Relaxed structures: Pnma Ca3SiO(110) on P63/mmc BN(0001)

1 cell of Ca3SiO(110) on 14 of BN(0001), with [001] along [5-4-10]; the film is strained by −0.1% and −0.5% in the plane and +0.3% along its normal. The learned potential PET-MAD placed the film on the substrate, for up to three pairs of terminations. DFT then relaxed up to 6 Å on each side of the interface, with the rest of the substrate held and the rest of the film rigid, and the same atoms of each slab alone.

The interface (84 B, 54 Ca, 84 N, 18 O and 18 Si atoms), relaxed in r2SCAN+rVV10:
258
Lattice="-1.2511 6.5011 0 -11.2603 -2.1671 0 0 0 57.6" pbc="T T F"
N -9.993 -1.444 7.252
B -11.244 -0.722 7.252
B -8.741 -0.722 7.252
B -6.239 -0.722 7.252
N -11.244 0.723 7.252
N -8.742 0.723 7.252
N -6.239 0.723 7.252
N -3.737 0.723 7.252
N -1.235 0.723 7.252
B -9.992 1.445 7.252
B -7.49 1.445 7.252
B -4.988 1.445 7.252
B -2.486 1.445 7.252
N -9.993 2.89 7.252
N -7.49 2.89 7.252
N -4.988 2.89 7.252
N -2.486 2.89 7.252
B -11.244 3.612 7.252
B -8.741 3.612 7.252
B -6.239 3.612 7.252
B -3.737 3.612 7.252
B -1.234 3.612 7.252
N -8.742 5.057 7.252
N -6.239 5.057 7.252
N -3.737 5.057 7.252
N -1.235 5.057 7.252
B -4.988 5.779 7.252
B -2.486 5.779 7.252
B -10.019 -1.454 10.575
N -11.27 -0.732 10.575
N -8.768 -0.731 10.575
N -6.266 -0.732 10.575
B -11.27 0.713 10.575
B -8.768 0.713 10.575
B -6.265 0.713 10.575
B -3.763 0.713 10.575
B -1.261 0.713 10.575
N -10.019 1.436 10.575
N -7.517 1.436 10.575
N -5.014 1.436 10.575
N -2.512 1.436 10.575
B -10.019 2.88 10.575
B -7.516 2.88 10.575
B -5.014 2.88 10.575
B -2.512 2.88 10.575
N -11.27 3.603 10.575
N -8.768 3.603 10.575
N -6.266 3.603 10.575
N -3.763 3.603 10.575
N -1.261 3.603 10.575
B -8.768 5.047 10.575
B -6.265 5.047 10.575
B -3.763 5.047 10.575
B -1.261 5.047 10.575
N -5.014 5.77 10.575
N -2.512 5.77 10.575
N -10.009 -1.445 13.944
N -7.507 -1.445 13.944
B -11.26 -0.722 13.944
B -8.758 -0.722 13.944
B -6.256 -0.722 13.944
B -3.753 -0.722 13.944
N -11.26 0.722 13.944
N -8.758 0.722 13.944
N -6.256 0.722 13.944
N -3.753 0.722 13.944
N -1.251 0.722 13.944
B -10.009 1.445 13.944
B -7.507 1.445 13.944
B -5.005 1.445 13.944
B -2.502 1.445 13.944
N -10.009 2.889 13.944
N -7.507 2.889 13.944
N -5.005 2.889 13.944
N -2.502 2.889 13.944
B -11.26 3.612 13.944
B -8.758 3.612 13.944
B -6.256 3.612 13.944
B -3.753 3.612 13.944
B -1.251 3.612 13.944
N -6.256 5.056 13.944
N -3.753 5.056 13.944
N -1.251 5.056 13.944
B -2.502 5.779 13.944
B -10.009 -1.445 17.179
B -7.507 -1.445 17.179
N -11.26 -0.722 17.179
N -8.758 -0.722 17.179
N -6.256 -0.722 17.179
N -3.753 -0.722 17.179
B -11.26 0.722 17.179
B -8.758 0.722 17.179
B -6.256 0.722 17.179
B -3.753 0.722 17.179
B -1.251 0.722 17.179
N -10.009 1.445 17.179
N -7.507 1.445 17.179
N -5.005 1.445 17.179
N -2.502 1.445 17.179
B -10.009 2.889 17.179
B -7.507 2.889 17.179
B -5.005 2.889 17.179
B -2.502 2.889 17.179
N -11.26 3.612 17.179
N -8.758 3.612 17.179
N -6.256 3.612 17.179
N -3.753 3.612 17.179
N -1.251 3.612 17.179
B -6.256 5.056 17.179
B -3.753 5.056 17.179
B -1.251 5.056 17.179
N -2.502 5.779 17.179
N -10.01 -1.447 20.466
B -11.264 -0.727 20.472
B -8.758 -0.725 20.456
B -6.255 -0.73 20.462
N -11.262 0.717 20.469
N -8.758 0.719 20.454
N -6.257 0.715 20.466
N -3.753 0.717 20.483
N -1.252 0.716 20.484
B -10.011 1.44 20.459
B -7.506 1.441 20.457
B -5.004 1.438 20.475
B -2.503 1.44 20.485
N -10.011 2.884 20.458
N -7.508 2.885 20.457
N -5.006 2.882 20.477
N -2.502 2.885 20.485
B -11.262 3.609 20.466
B -8.759 3.606 20.455
B -6.255 3.606 20.469
B -3.754 3.606 20.487
B -1.253 3.609 20.479
N -3.754 5.049 20.479
N -8.759 5.051 20.456
N -6.256 5.05 20.471
N -1.251 5.053 20.477
B -5.002 5.772 20.485
B -2.506 5.771 20.487
B -9.998 -1.435 23.706
B -7.508 -1.441 23.698
N -8.752 -0.711 23.695
N -6.253 -0.718 23.718
B -11.262 0.739 23.732
B -8.758 0.734 23.706
B -6.261 0.733 23.693
B -3.753 0.694 23.739
B -1.25 0.705 23.74
N -5.004 1.441 23.737
N -10.006 1.454 23.728
N -7.508 1.453 23.703
B -10.003 2.898 23.73
B -7.499 2.899 23.713
B -2.511 2.901 23.732
N -11.254 3.624 23.747
N -8.754 3.62 23.71
N -6.251 3.612 23.728
N -1.249 3.618 23.738
B -6.229 5.057 23.688
N -11.253 -0.715 23.756
N -3.767 -0.725 23.83
N -2.502 1.444 23.759
B -4.988 2.899 23.773
B -1.262 5.069 23.767
N -3.746 3.589 23.913
N -2.481 5.796 23.88
B -3.753 5.064 24.382
Ca -5.371 -0.617 26.364
Ca -0.178 0.324 26.429
Ca -3.26 2.275 26.356
Si -3.799 5.199 26.557
O -1.294 2.081 27.538
O -7.46 4.457 27.704
Ca -8.203 2.556 28.453
Si -5.13 1.363 28.845
Ca -2.17 3.96 28.78
Ca -2.235 0.529 28.936
Si -11.182 3.81 28.924
Ca -5.549 4.361 28.878
Ca -10.746 0.235 28.974
Ca -7.398 -0.816 29.103
O -8.78 0.841 30.123
O -3.722 5.096 30.248
Ca -10.028 2.381 31.382
Ca -6.904 1.421 31.486
Si -1.21 2.276 31.544
Ca -3.947 -0.139 31.581
Ca -4.109 3.24 31.577
Ca -1.91 5.716 31.586
Ca -9.31 -0.864 31.735
Si -7.526 4.409 31.662
O -4.99 1.531 32.91
O -11.245 3.698 32.91
Ca -11.944 1.811 34.124
Ca -5.799 -0.233 34.233
Ca -9.31 3.838 34.248
Si -3.72 5.14 34.243
Si -8.759 0.799 34.288
Ca -3.063 1.67 34.259
Ca -6.079 3.078 34.307
Ca -11.13 -1.408 34.42
O -1.238 2.253 35.624
O -7.494 4.42 35.624
Ca -2.603 3.747 36.828
Ca -7.654 -0.739 36.942
Ca -10.668 0.667 36.981
Si -4.977 1.539 36.96
Ca -7.939 2.575 37.016
Si -11.266 3.7 37.005
Ca -5.671 5 36.992
Ca -1.793 0.531 37.124
O -8.746 0.808 38.339
O -3.741 5.142 38.339
Ca -4.44 3.255 39.553
Ca -9.555 -0.955 39.662
Ca -6.819 0.947 39.688
Si -1.255 2.243 39.717
Ca -9.835 2.355 39.736
Si -7.476 4.417 39.672
Ca -1.806 5.282 39.677
Ca -3.626 0.036 39.849
O -4.994 1.53 41.053
O -11.25 3.697 41.053
Ca -6.359 3.024 42.257
Ca -0.15 0.706 42.371
Si -8.733 0.816 42.389
Ca -11.695 1.852 42.445
Ca -3.164 2.111 42.41
Ca -9.427 4.277 42.421
Si -3.761 5.144 42.434
Ca -5.549 -0.192 42.553
O -1.241 2.252 43.768
O -7.497 4.419 43.768
Ca -8.195 2.532 44.982
Si -11.217 3.721 45.003
Ca -2.142 0.569 45.135
Si -5.021 1.515 45.093
Ca -2.275 3.946 45.089
Ca -5.575 4.569 45.1
Ca -10.589 0.194 45.189
Ca -7.46 -0.739 45.272
O -3.761 5.178 46.426
O -8.718 0.779 46.535
Ca -10.104 2.414 47.591
Ca -6.739 1.36 47.66
Ca -3.942 3.202 47.708
Si -7.588 4.298 47.682
Si -1.081 2.4 47.817
Ca -1.994 5.91 47.849
Ca -4.069 -0.276 47.956
Ca -9.314 -0.94 48.224
O -11.31 3.661 48.978
O -4.938 1.657 49.114
Ca -6.075 3.413 50.167
Si -3.708 4.99 50.276
Ca -3.036 1.496 50.376
Ca -0.853 4.423 50.357

The strained slab of Pnma Ca3SiO(110) alone (54 Ca, 18 O and 18 Si atoms), relaxed in r2SCAN+rVV10:
90
Lattice="-1.2511 6.5011 0 -11.2603 -2.1671 0 0 0 38.4" pbc="T T F"
Ca -3.186 2.268 7.138
Ca -5.379 -0.628 7.176
Si -3.789 5.311 7.213
Ca -0.16 0.387 7.331
O -1.284 2.134 8.409
O -7.442 4.487 8.562
Ca -8.178 2.591 9.344
Ca -2.182 4.049 9.548
Si -5.132 1.402 9.697
Ca -5.502 4.415 9.683
Ca -2.251 0.589 9.807
Si -11.173 3.853 9.813
Ca -10.757 0.284 9.873
Ca -7.376 -0.779 9.967
O -8.771 0.872 10.994
O -3.717 5.129 11.098
Ca -6.894 1.448 12.349
Ca -10.017 2.407 12.256
Ca -3.941 -0.13 12.45
Si -1.209 2.298 12.419
Ca -4.099 3.255 12.408
Ca -1.902 5.73 12.434
Si -7.522 4.433 12.522
Ca -9.302 -0.841 12.595
O -4.984 1.556 13.767
O -11.239 3.723 13.766
Ca -11.938 1.836 14.981
Ca -5.793 -0.207 15.09
Si -8.753 0.824 15.145
Ca -3.057 1.695 15.116
Ca -9.304 3.863 15.105
Si -3.714 5.165 15.1
Ca -6.073 3.103 15.164
Ca -11.124 -1.382 15.277
O -1.232 2.279 16.481
O -7.488 4.446 16.481
Ca -2.597 3.772 17.685
Ca -7.648 -0.713 17.799
Ca -10.662 0.692 17.838
Si -4.971 1.564 17.817
Ca -5.665 5.025 17.849
Ca -7.933 2.601 17.872
Si -11.26 3.725 17.862
Ca -1.788 0.556 17.981
O -8.74 0.834 19.196
O -3.735 5.168 19.195
Ca -4.434 3.281 20.41
Ca -9.55 -0.93 20.519
Ca -6.813 0.972 20.545
Si -7.47 4.443 20.529
Ca -1.8 5.307 20.534
Si -1.249 2.269 20.574
Ca -9.829 2.381 20.593
Ca -3.62 0.062 20.706
O -4.988 1.556 21.91
O -11.244 3.723 21.91
Ca -6.353 3.049 23.114
Ca -0.144 0.731 23.228
Si -8.727 0.841 23.246
Ca -11.689 1.878 23.302
Ca -3.158 2.136 23.267
Ca -9.421 4.302 23.278
Si -3.756 5.169 23.291
Ca -5.543 -0.167 23.41
O -1.236 2.278 24.625
O -7.491 4.445 24.625
Ca -8.19 2.558 25.839
Si -5.016 1.541 25.95
Si -11.211 3.746 25.86
Ca -2.269 3.971 25.946
Ca -10.583 0.219 26.046
Ca -2.136 0.595 25.991
Ca -5.569 4.594 25.957
Ca -7.454 -0.714 26.129
O -3.756 5.203 27.283
O -8.713 0.804 27.392
Ca -10.098 2.439 28.448
Ca -6.733 1.385 28.516
Si -7.582 4.323 28.539
Ca -3.936 3.228 28.565
Si -1.075 2.425 28.674
Ca -1.988 5.935 28.706
Ca -4.063 -0.251 28.813
Ca -9.308 -0.914 29.081
O -11.304 3.686 29.835
O -4.932 1.682 29.97
Ca -6.069 3.438 31.024
Si -3.702 5.015 31.133
Ca -3.03 1.521 31.233
Ca -12.107 2.281 31.214

The interface (84 B, 54 Ca, 84 N, 18 O and 18 Si atoms), relaxed in r2SCAN+rVV10:
258
Lattice="-1.2511 6.5011 0 -11.2603 -2.1671 0 0 0 57.6" pbc="T T F"
N -9.993 -1.444 7.228
B -11.244 -0.722 7.229
B -8.741 -0.722 7.229
B -6.239 -0.722 7.229
N -11.244 0.723 7.228
N -8.742 0.723 7.228
N -6.239 0.723 7.228
N -3.737 0.723 7.228
N -1.235 0.723 7.228
B -9.992 1.445 7.229
B -7.49 1.445 7.229
B -4.988 1.445 7.229
B -2.486 1.445 7.229
N -9.993 2.89 7.228
N -7.49 2.89 7.228
N -4.988 2.89 7.228
N -2.486 2.89 7.228
B -11.244 3.612 7.229
B -8.741 3.612 7.229
B -6.239 3.612 7.229
B -3.737 3.612 7.229
B -1.234 3.612 7.229
N -8.742 5.057 7.228
N -6.239 5.057 7.228
N -3.737 5.057 7.228
N -1.235 5.057 7.228
B -4.988 5.779 7.229
B -2.486 5.779 7.229
B -10.019 -1.454 10.552
N -11.27 -0.732 10.551
N -8.768 -0.731 10.551
N -6.266 -0.732 10.551
B -11.27 0.713 10.552
B -8.768 0.713 10.552
B -6.265 0.713 10.552
B -3.763 0.713 10.552
B -1.261 0.713 10.552
N -10.019 1.436 10.551
N -7.517 1.436 10.551
N -5.014 1.436 10.551
N -2.512 1.436 10.551
B -10.019 2.88 10.552
B -7.516 2.88 10.552
B -5.014 2.88 10.552
B -2.512 2.88 10.552
N -11.27 3.603 10.551
N -8.768 3.603 10.551
N -6.266 3.603 10.551
N -3.763 3.603 10.551
N -1.261 3.603 10.551
B -8.768 5.047 10.552
B -6.265 5.047 10.552
B -3.763 5.047 10.552
B -1.261 5.047 10.552
N -5.014 5.77 10.551
N -2.512 5.77 10.551
N -10.009 -1.445 13.92
N -7.507 -1.445 13.92
B -11.26 -0.722 13.92
B -8.758 -0.722 13.92
B -6.256 -0.722 13.92
B -3.753 -0.722 13.92
N -11.26 0.722 13.92
N -8.758 0.722 13.92
N -6.256 0.722 13.92
N -3.753 0.722 13.92
N -1.251 0.722 13.92
B -10.009 1.445 13.92
B -7.507 1.445 13.92
B -5.005 1.445 13.92
B -2.502 1.445 13.92
N -10.009 2.889 13.92
N -7.507 2.889 13.92
N -5.005 2.889 13.92
N -2.502 2.889 13.92
B -11.26 3.612 13.92
B -8.758 3.612 13.92
B -6.256 3.612 13.92
B -3.753 3.612 13.92
B -1.251 3.612 13.92
N -6.256 5.056 13.92
N -3.753 5.056 13.92
N -1.251 5.056 13.92
B -2.502 5.779 13.92
B -10.009 -1.445 17.156
B -7.507 -1.445 17.156
N -11.26 -0.722 17.156
N -8.758 -0.722 17.156
N -6.256 -0.722 17.156
N -3.753 -0.722 17.156
B -11.26 0.722 17.156
B -8.758 0.722 17.156
B -6.256 0.722 17.156
B -3.753 0.722 17.156
B -1.251 0.722 17.156
N -10.009 1.445 17.156
N -7.507 1.445 17.156
N -5.005 1.445 17.156
N -2.502 1.445 17.156
B -10.009 2.889 17.156
B -7.507 2.889 17.156
B -5.005 2.889 17.156
B -2.502 2.889 17.156
N -11.26 3.612 17.156
N -8.758 3.612 17.156
N -6.256 3.612 17.156
N -3.753 3.612 17.156
N -1.251 3.612 17.156
B -6.256 5.056 17.156
B -3.753 5.056 17.156
B -1.251 5.056 17.156
N -2.502 5.779 17.156
B -6.237 -0.709 20.446
B -3.734 -0.709 20.443
N -6.237 0.736 20.447
N -3.735 0.736 20.445
B -4.986 1.458 20.442
N -4.986 2.903 20.444
B -6.237 3.625 20.443
B -3.733 3.625 20.448
N -6.237 5.07 20.443
N -9.99 -1.43 20.475
N -7.488 -1.431 20.458
B -11.241 -0.706 20.475
B -8.74 -0.708 20.466
N -11.241 0.736 20.467
N -8.739 0.736 20.466
N -1.232 0.736 20.467
B -9.992 1.458 20.475
B -7.489 1.457 20.453
B -2.482 1.458 20.456
N -9.99 2.904 20.472
N -7.488 2.903 20.454
N -2.483 2.903 20.46
B -11.242 3.626 20.472
B -8.74 3.625 20.459
B -1.23 3.625 20.472
N -3.734 5.07 20.454
N -1.232 5.071 20.471
B -2.482 5.793 20.462
B -9.989 -1.405 23.711
B -7.479 -1.4 23.718
N -8.726 -0.688 23.722
N -6.224 -0.685 23.709
N -3.725 -0.686 23.684
B -8.739 0.762 23.748
B -6.22 0.759 23.713
B -3.716 0.76 23.693
N -7.471 1.485 23.737
N -4.971 1.48 23.693
N -2.469 1.474 23.713
B -9.979 2.901 23.724
B -7.466 2.927 23.691
B -4.977 2.92 23.682
B -2.448 2.92 23.673
N -11.231 3.64 23.746
N -8.722 3.647 23.746
N -3.723 3.645 23.701
N -6.221 3.65 23.68
B -6.226 5.096 23.686
B -3.73 5.096 23.671
B -1.222 5.058 23.731
N -2.474 5.805 23.735
B -1.206 0.762 23.76
N -1.237 3.639 23.823
N -11.223 -0.715 23.9
N -9.958 1.489 23.862
B -11.23 0.76 24.366
Ca -10.712 -1.99 26.324
Ca -2.81 3.784 26.321
Ca -8.891 2.53 26.399
Si -11.264 0.913 26.545
O -10.006 4.311 27.517
O -3.676 2.373 27.67
Ca -4.453 0.505 28.494
Ca -9.667 -0.33 28.791
Ca -1.765 2.256 28.848
Si -2.585 5.774 28.825
Si -7.406 1.705 28.935
Ca -10.947 2.752 28.889
Ca -8.217 4.64 28.949
Ca -4.841 3.631 29.052
O -6.252 5.24 30.103
O -11.207 0.846 30.234
Ca -6.286 0.206 31.427
Ca -1.412 4.348 31.483
Ca -4.385 5.838 31.477
Ca -0.389 1.214 31.624
Ca -9.391 1.459 31.558
Si -3.732 2.305 31.61
Si -9.964 4.526 31.551
Ca -6.72 3.48 31.653
O -7.474 1.606 32.893
O -2.469 5.94 32.892
Ca -3.167 4.053 34.107
Ca -8.283 -0.158 34.216
Ca -5.547 1.745 34.242
Ca -11.794 3.913 34.231
Si -6.204 5.215 34.226
Si -11.243 0.874 34.271
Ca -8.563 3.153 34.29
Ca -2.353 0.834 34.403
O -3.722 2.328 35.607
O -9.977 4.495 35.607
Ca -5.087 3.822 36.811
Ca -10.138 -0.664 36.925
Si -7.46 1.614 36.943
Ca -10.423 2.65 36.999
Ca -1.891 2.909 36.964
Ca -8.155 5.074 36.975
Si -2.489 5.942 36.988
Ca -4.277 0.606 37.107
O -11.23 0.883 38.322
O -6.224 5.217 38.322
Ca -6.923 3.33 39.536
Ca -0.779 1.287 39.645
Ca -9.303 1.022 39.671
Si -3.739 2.318 39.7
Si -9.96 4.492 39.655
Ca -1.059 4.597 39.719
Ca -4.289 5.357 39.66
Ca -6.11 0.111 39.832
O -7.478 1.605 41.036
O -2.473 5.939 41.036
Ca -8.843 3.099 42.24
Ca -2.633 0.78 42.354
Si -11.216 0.891 42.372
Ca -5.647 2.186 42.393
Ca -2.918 4.094 42.428
Ca -11.911 4.352 42.404
Si -6.245 5.219 42.417
Ca -8.033 -0.117 42.536
O -3.725 2.327 43.751
O -9.98 4.494 43.751
Ca -4.478 0.475 45
Si -7.476 1.621 45.022
Ca -10.679 2.607 44.965
Ca -1.792 2.462 45.088
Si -2.439 5.898 45.056
Ca -9.773 -0.504 45.194
Ca -4.882 3.742 45.193
Ca -8.039 4.594 45.153
O -11.223 0.877 46.404
O -6.188 5.19 46.509
Ca -6.342 0.277 47.607
Si -3.801 2.221 47.629
Ca -4.211 5.76 47.642
Ca -11.441 -1.04 47.748
Si -9.817 4.632 47.833
Ca -9.478 1.658 47.854
Ca -1.503 4.186 47.856
Ca -6.755 3.417 48.142
O -7.531 1.548 48.975
O -2.444 6.073 49.104
Ca -2.345 1.37 50.132
Ca -8.36 0.14 50.344
Si -11.216 0.743 50.267
Ca -11.853 3.713 50.404

The strained slab of Pnma Ca3SiO(110) alone (54 Ca, 18 O and 18 Si atoms), relaxed in r2SCAN+rVV10:
90
Lattice="-1.2511 6.5011 0 -11.2603 -2.1671 0 0 0 38.4" pbc="T T F"
Ca -10.614 -1.982 7.104
Si -11.24 1.039 7.199
Ca -2.82 3.787 7.161
Ca -8.853 2.597 7.335
O -9.987 4.366 8.397
O -3.65 2.401 8.543
Ca -4.418 0.538 9.397
Ca -9.667 -0.24 9.577
Ca -1.708 2.304 9.658
Si -2.583 5.811 9.681
Si -7.389 1.744 9.833
Ca -10.965 2.816 9.768
Ca -4.819 3.664 9.929
Ca -8.22 4.689 9.867
O -6.237 5.27 10.989
O -11.198 0.879 11.09
Ca -6.272 0.228 12.318
Ca -9.381 1.477 12.419
Ca -1.405 4.35 12.365
Si -9.959 4.553 12.43
Ca -4.374 5.866 12.357
Ca -0.373 1.227 12.468
Si -3.724 2.329 12.478
Ca -6.704 3.504 12.529
O -7.465 1.632 13.76
O -2.46 5.966 13.76
Ca -3.159 4.079 14.974
Ca -8.275 -0.131 15.084
Si -11.235 0.9 15.139
Ca -5.539 1.771 15.11
Ca -11.786 3.939 15.098
Si -6.196 5.241 15.094
Ca -8.555 3.179 15.157
Ca -2.345 0.861 15.271
O -3.714 2.354 16.475
O -9.969 4.521 16.475
Ca -5.079 3.848 17.679
Ca -10.13 -0.637 17.793
Si -7.452 1.64 17.811
Ca -1.883 2.935 17.832
Ca -8.147 5.101 17.843
Ca -10.415 2.677 17.866
Si -2.481 5.968 17.855
Ca -4.269 0.632 17.974
O -11.221 0.91 19.189
O -6.216 5.243 19.189
Ca -6.915 3.357 20.404
Ca -9.295 1.048 20.539
Ca -0.771 1.313 20.513
Si -9.951 4.519 20.523
Ca -4.281 5.383 20.527
Si -3.731 2.345 20.568
Ca -1.05 4.624 20.586
Ca -6.101 0.138 20.7
O -7.47 1.632 21.904
O -2.465 5.966 21.904
Ca -8.835 3.125 23.108
Ca -2.625 0.807 23.222
Si -11.208 0.917 23.24
Ca -5.639 2.212 23.261
Ca -2.91 4.121 23.295
Ca -11.903 4.378 23.272
Si -6.237 5.245 23.285
Ca -8.025 -0.091 23.404
O -3.717 2.354 24.619
O -9.972 4.521 24.618
Ca -10.671 2.634 25.833
Ca -4.47 0.501 25.867
Si -7.468 1.647 25.89
Si -2.431 5.925 25.924
Ca -1.784 2.488 25.956
Ca -8.031 4.62 26.021
Ca -9.764 -0.478 26.061
Ca -4.874 3.769 26.061
O -11.215 0.904 27.272
O -6.18 5.216 27.377
Ca -6.334 0.304 28.474
Si -3.793 2.248 28.497
Ca -4.203 5.787 28.51
Ca -11.433 -1.014 28.616
Ca -9.47 1.684 28.722
Ca -1.494 4.213 28.723
Si -9.809 4.658 28.701
Ca -6.747 3.444 29.009
O -7.522 1.575 29.842
O -2.435 6.1 29.972
Ca -2.337 1.396 31
Si -11.207 0.769 31.135
Ca -8.352 0.166 31.211
Ca -11.844 3.74 31.272

The interface (84 B, 54 Ca, 84 N, 18 O and 18 Si atoms), relaxed in r2SCAN+rVV10:
258
Lattice="-1.2511 6.5011 0 -11.2603 -2.1671 0 0 0 57.6" pbc="T T F"
N -9.993 -1.444 7.163
B -11.244 -0.722 7.164
B -8.741 -0.722 7.164
B -6.239 -0.722 7.164
N -11.244 0.723 7.163
N -8.742 0.723 7.163
N -6.239 0.723 7.163
N -3.737 0.723 7.163
N -1.235 0.723 7.163
B -9.992 1.445 7.164
B -7.49 1.445 7.164
B -4.988 1.445 7.164
B -2.486 1.445 7.164
N -9.993 2.89 7.163
N -7.49 2.89 7.163
N -4.988 2.89 7.163
N -2.486 2.89 7.163
B -11.244 3.612 7.164
B -8.741 3.612 7.164
B -6.239 3.612 7.164
B -3.737 3.612 7.164
B -1.234 3.612 7.164
N -8.742 5.057 7.163
N -6.239 5.057 7.163
N -3.737 5.057 7.163
N -1.235 5.057 7.163
B -4.988 5.779 7.164
B -2.486 5.779 7.164
B -10.019 -1.454 10.487
N -11.27 -0.732 10.487
N -8.768 -0.731 10.487
N -6.266 -0.732 10.487
B -11.27 0.713 10.487
B -8.768 0.713 10.487
B -6.265 0.713 10.487
B -3.763 0.713 10.487
B -1.261 0.713 10.487
N -10.019 1.436 10.487
N -7.517 1.436 10.487
N -5.014 1.436 10.487
N -2.512 1.436 10.487
B -10.019 2.88 10.487
B -7.516 2.88 10.487
B -5.014 2.88 10.487
B -2.512 2.88 10.487
N -11.27 3.603 10.487
N -8.768 3.603 10.487
N -6.266 3.603 10.487
N -3.763 3.603 10.487
N -1.261 3.603 10.487
B -8.768 5.047 10.487
B -6.265 5.047 10.487
B -3.763 5.047 10.487
B -1.261 5.047 10.487
N -5.014 5.77 10.487
N -2.512 5.77 10.487
N -10.009 -1.445 13.855
N -7.507 -1.445 13.855
B -11.26 -0.722 13.855
B -8.758 -0.722 13.855
B -6.256 -0.722 13.855
B -3.753 -0.722 13.855
N -11.26 0.722 13.855
N -8.758 0.722 13.855
N -6.256 0.722 13.855
N -3.753 0.722 13.855
N -1.251 0.722 13.855
B -10.009 1.445 13.855
B -7.507 1.445 13.855
B -5.005 1.445 13.855
B -2.502 1.445 13.855
N -10.009 2.889 13.855
N -7.507 2.889 13.855
N -5.005 2.889 13.855
N -2.502 2.889 13.855
B -11.26 3.612 13.855
B -8.758 3.612 13.855
B -6.256 3.612 13.855
B -3.753 3.612 13.855
B -1.251 3.612 13.855
N -6.256 5.056 13.855
N -3.753 5.056 13.855
N -1.251 5.056 13.855
B -2.502 5.779 13.855
B -10.009 -1.445 17.091
B -7.507 -1.445 17.091
N -11.26 -0.722 17.091
N -8.758 -0.722 17.091
N -6.256 -0.722 17.091
N -3.753 -0.722 17.091
B -11.26 0.722 17.091
B -8.758 0.722 17.091
B -6.256 0.722 17.091
B -3.753 0.722 17.091
B -1.251 0.722 17.091
N -10.009 1.445 17.091
N -7.507 1.445 17.091
N -5.005 1.445 17.091
N -2.502 1.445 17.091
B -10.009 2.889 17.091
B -7.507 2.889 17.091
B -5.005 2.889 17.091
B -2.502 2.889 17.091
N -11.26 3.612 17.091
N -8.758 3.612 17.091
N -6.256 3.612 17.091
N -3.753 3.612 17.091
N -1.251 3.612 17.091
B -6.256 5.056 17.091
B -3.753 5.056 17.091
B -1.251 5.056 17.091
N -2.502 5.779 17.091
N -10.019 -1.437 20.401
N -7.517 -1.437 20.395
B -11.268 -0.714 20.394
B -8.767 -0.715 20.402
B -6.267 -0.715 20.389
B -3.764 -0.716 20.375
N -11.27 0.73 20.398
N -8.768 0.73 20.405
N -6.266 0.73 20.387
N -3.763 0.729 20.374
N -1.261 0.73 20.387
B -10.018 1.455 20.405
B -7.518 1.453 20.394
B -5.015 1.452 20.377
B -2.512 1.452 20.377
N -10.019 2.897 20.394
N -7.516 2.897 20.393
N -5.014 2.897 20.378
N -2.512 2.897 20.377
B -11.267 3.619 20.402
B -8.77 3.619 20.403
B -6.266 3.619 20.382
B -3.763 3.619 20.374
B -1.26 3.619 20.388
N -6.266 5.064 20.381
N -3.763 5.064 20.376
N -1.26 5.064 20.389
B -2.51 5.786 20.38
N -6.294 -0.71 23.635
N -3.794 -0.709 23.64
B -3.796 0.734 23.641
B -1.3 0.739 23.606
N -2.547 1.458 23.622
B -7.571 2.914 23.621
B -5.04 2.902 23.644
B -2.538 2.904 23.631
N -3.793 3.624 23.63
N -1.291 3.618 23.646
B -6.298 5.074 23.649
B -3.801 5.066 23.63
B -1.27 5.064 23.608
N -2.546 5.79 23.641
B -10.047 -1.462 23.678
N -11.304 -0.72 23.673
N -8.799 -0.717 23.694
B -11.29 0.739 23.702
B -8.813 0.73 23.682
B -6.299 0.728 23.662
N -7.548 1.458 23.717
N -5.047 1.457 23.668
N -8.787 3.623 23.715
N -6.293 3.623 23.669
B -8.792 5.046 23.68
N -11.321 3.617 23.753
N -10.048 1.427 23.853
B -10.041 2.915 24.268
Ca -1.59 6.077 26.226
Ca -9.583 0.314 26.334
Ca -7.138 2.72 26.453
Si -10.033 3.229 26.457
O -7.617 0.635 27.494
O -2.471 4.76 27.649
Ca -3.196 2.892 28.523
Ca -8.152 -1.49 28.592
Si -11.329 -0.498 28.785
Ca -5.727 0.524 28.821
Ca -11.831 2.57 28.841
Si -6.226 3.981 28.95
Ca -3.624 6.025 29.015
Ca -8.707 1.783 29.097
O -3.793 1.094 30.072
O -10.022 3.288 30.233
Ca -10.136 -1.717 31.338
Ca -5.102 2.535 31.427
Ca -1.934 1.688 31.476
Ca -4.267 -0.674 31.606
Si -7.517 0.388 31.557
Ca -8.194 3.86 31.553
Si -2.506 4.698 31.58
Ca -10.61 1.6 31.749
O -11.273 -0.335 32.879
O -6.269 4 32.879
Ca -0.712 -0.054 34.093
Ca -9.338 -0.195 34.217
Si -3.748 1.107 34.213
Ca -7.079 2.236 34.203
Ca -4.343 4.138 34.229
Ca -6.107 -0.955 34.276
Si -10.039 3.268 34.258
Ca -1.149 3.228 34.39
O -7.522 0.388 35.594
O -2.518 4.722 35.594
Ca -2.631 -0.286 36.798
Ca -8.933 1.73 36.912
Si -6.256 4.008 36.93
Ca -7.967 -1.457 36.985
Si -11.294 -0.333 36.974
Ca -5.699 0.967 36.962
Ca -11.947 3.135 36.951
Ca -3.073 2.999 37.094
O -3.769 1.11 38.308
O -10.025 3.277 38.308
Ca -4.468 -0.777 39.523
Si -7.504 0.385 39.642
Ca -1.834 1.249 39.647
Ca -10.835 1.513 39.632
Ca -9.863 -1.677 39.705
Ca -8.098 3.416 39.658
Si -2.534 4.712 39.687
Ca -4.905 2.505 39.819
O -11.278 -0.335 41.023
O -6.274 3.999 41.023
Ca -6.387 -1.009 42.227
Ca -1.429 3.174 42.341
Ca -0.463 -0.013 42.414
Ca -9.456 0.244 42.391
Si -3.79 1.111 42.404
Si -10.012 3.285 42.359
Ca -4.443 4.579 42.38
Ca -6.829 2.276 42.523
O -7.525 0.387 43.737
O -2.521 4.721 43.737
Ca -8.224 -1.5 44.952
Si -11.286 -0.338 45.01
Ca -3.284 2.916 45.038
Si -6.297 4.024 45.029
Ca -5.6 0.507 45.126
Ca -11.85 2.654 45.053
Ca -2.41 -0.289 45.195
Ca -8.658 1.802 45.282
O -10.052 3.27 46.397
O -3.769 1.127 46.531
Ca -10.192 -1.734 47.447
Ca -5.245 2.643 47.588
Si -2.567 4.722 47.622
Si -7.517 0.511 47.801
Ca -1.872 1.722 47.861
Ca -8.323 3.995 47.882
Ca -4.343 -0.706 48.096
Ca -10.641 1.568 48.065
O -6.36 3.941 48.979
O -11.202 -0.618 49.122
Ca -1.598 5.925 50.14
Ca -9.272 -0.309 50.305
Si -10.023 3.251 50.389
Ca -7.178 2.662 50.455
